Relaxed surfaces of CuPt3Ag2 (P-3m1)

Miller indices refer to the conventional cell with roughly a = 2.8 Å, c = 13.6 Å. A slab's termination, or an adsorbate's site, needn't be the most stable one. Unless it was free, the lattice is the bulk crystal's, which may come from another functional.

A (0001) slab (2 Ag, 1 Cu and 3 Pt atoms), relaxed in RPBE with the first 2 atoms held:
6
Lattice="2.8146 0 0 -1.4073 2.4375 0 0 0 25.9809" pbc="T T F"
Pt 1.407 0.812 12.083
Cu 0 0 14.209
Pt 0 0 7.221
Ag 0 1.625 9.628
Pt 0 1.625 16.341
Ag 1.407 0.812 18.812

A (0001) slab with O added as an adsorbate (8 Ag, 4 Cu, 1 O and 12 Pt atoms), relaxed in RPBE with the first 16 atoms held:
25
Lattice="5.6292 0 0 -2.8146 4.875 0 0 0 25.9809" pbc="T T F"
Ag 1.407 0.812 5.919
Ag 4.222 0.812 5.919
Ag 0 3.25 5.919
Ag 2.815 3.25 5.919
Pt 0 1.625 8.39
Pt 2.815 1.625 8.39
Pt -1.407 4.062 8.39
Pt 1.407 4.062 8.39
Cu 0 0 10.522
Cu 2.815 0 10.522
Cu -1.407 2.437 10.522
Cu 1.407 2.437 10.522
Pt 1.407 0.812 12.647
Pt 4.222 0.812 12.647
Pt 0 3.25 12.647
Pt 2.815 3.25 12.647
Ag 0.001 1.626 15.079
Ag 2.817 1.628 15.106
Ag -1.406 4.063 15.107
Ag 1.411 4.063 15.106
Pt 2.82 0.003 17.504
Pt 0.004 0.122 17.577
Pt -1.299 2.38 17.577
Pt 1.307 2.38 17.575
O 2.818 3.252 18.603

A (0001) slab with O added as an adsorbate (8 Ag, 4 Cu, 1 O and 12 Pt atoms), relaxed in RPBE with the first 16 atoms held:
25
Lattice="5.6292 0 0 -2.8146 4.875 0 0 0 25.9809" pbc="T T F"
Ag 1.407 0.812 5.919
Ag 4.222 0.812 5.919
Ag 0 3.25 5.919
Ag 2.815 3.25 5.919
Pt 0 1.625 8.39
Pt 2.815 1.625 8.39
Pt -1.407 4.062 8.39
Pt 1.407 4.062 8.39
Cu 0 0 10.522
Cu 2.815 0 10.522
Cu -1.407 2.437 10.522
Cu 1.407 2.437 10.522
Pt 1.407 0.812 12.647
Pt 4.222 0.812 12.647
Pt 0 3.25 12.647
Pt 2.815 3.25 12.647
Ag 0 1.625 15.135
Ag 2.815 1.625 15.089
Ag -1.408 4.062 15.089
Ag 1.408 4.062 15.089
Pt 2.815 0 17.513
Pt 1.514 2.499 17.6
Pt 4.115 2.499 17.6
Pt 2.815 4.752 17.6
O 0 1.625 18.619

A (0001) slab with OH added as an adsorbate (8 Ag, 4 Cu, 1 H, 1 O and 12 Pt atoms), relaxed in RPBE with the first 16 atoms held:
26
Lattice="5.6292 0 0 -2.8146 4.875 0 0 0 25.9809" pbc="T T F"
Pt 0 0 5.971
Pt 2.815 0 5.971
Pt -1.407 2.437 5.971
Pt 1.407 2.437 5.971
Ag 0 1.625 8.378
Ag 2.815 1.625 8.378
Ag -1.407 4.062 8.378
Ag 1.407 4.062 8.378
Pt 1.407 0.812 10.833
Pt 4.222 0.812 10.833
Pt 0 3.25 10.833
Pt 2.815 3.25 10.833
Cu 0 0 12.959
Cu 2.815 0 12.959
Cu -1.407 2.437 12.959
Cu 1.407 2.437 12.959
Pt 0 1.616 15.08
Pt 2.815 1.624 15.14
Pt -1.415 4.067 15.081
Pt 1.415 4.067 15.081
Ag 0 3.25 17.439
Ag 1.434 0.828 17.567
Ag 4.195 0.828 17.567
Ag 2.815 3.218 17.569
O 0 0.003 19.2
H 0 0.016 20.171

A (0001) slab with OH added as an adsorbate (8 Ag, 4 Cu, 1 H, 1 O and 12 Pt atoms), relaxed in RPBE with the first 16 atoms held:
26
Lattice="5.6292 0 0 -2.8146 4.875 0 0 0 25.9809" pbc="T T F"
Pt 0 0 5.971
Pt 2.815 0 5.971
Pt -1.407 2.437 5.971
Pt 1.407 2.437 5.971
Ag 0 1.625 8.378
Ag 2.815 1.625 8.378
Ag -1.407 4.062 8.378
Ag 1.407 4.062 8.378
Pt 1.407 0.812 10.833
Pt 4.222 0.812 10.833
Pt 0 3.25 10.833
Pt 2.815 3.25 10.833
Cu 0 0 12.959
Cu 2.815 0 12.959
Cu -1.407 2.437 12.959
Cu 1.407 2.437 12.959
Pt 0.004 1.628 15.096
Pt 2.811 1.628 15.096
Pt -1.407 4.063 15.079
Pt 1.407 4.058 15.096
Ag 1.407 0.84 17.549
Ag 4.222 0.813 17.488
Ag 0.023 3.237 17.549
Ag 2.792 3.237 17.549
O -1.407 4.065 19.204
H -1.407 4.072 20.175

A (0001) slab with OH added as an adsorbate (8 Ag, 4 Cu, 1 H, 1 O and 12 Pt atoms), relaxed in RPBE with the first 16 atoms held:
26
Lattice="5.6292 0 0 -2.8146 4.875 0 0 0 25.9809" pbc="T T F"
Ag 1.407 0.812 5.919
Ag 4.222 0.812 5.919
Ag 0 3.25 5.919
Ag 2.815 3.25 5.919
Pt 0 1.625 8.39
Pt 2.815 1.625 8.39
Pt -1.407 4.062 8.39
Pt 1.407 4.062 8.39
Cu 0 0 10.522
Cu 2.815 0 10.522
Cu -1.407 2.437 10.522
Cu 1.407 2.437 10.522
Pt 1.407 0.812 12.647
Pt 4.222 0.812 12.647
Pt 0 3.25 12.647
Pt 2.815 3.25 12.647
Ag 0 1.618 15.105
Ag 2.815 1.624 15.077
Ag -1.417 4.067 15.108
Ag 1.417 4.067 15.108
Pt 1.413 2.431 17.485
Pt 4.216 2.431 17.485
Pt 0 4.868 17.48
Pt 2.815 4.866 17.658
O 0 0.001 19.66
H 0 0.94 19.929
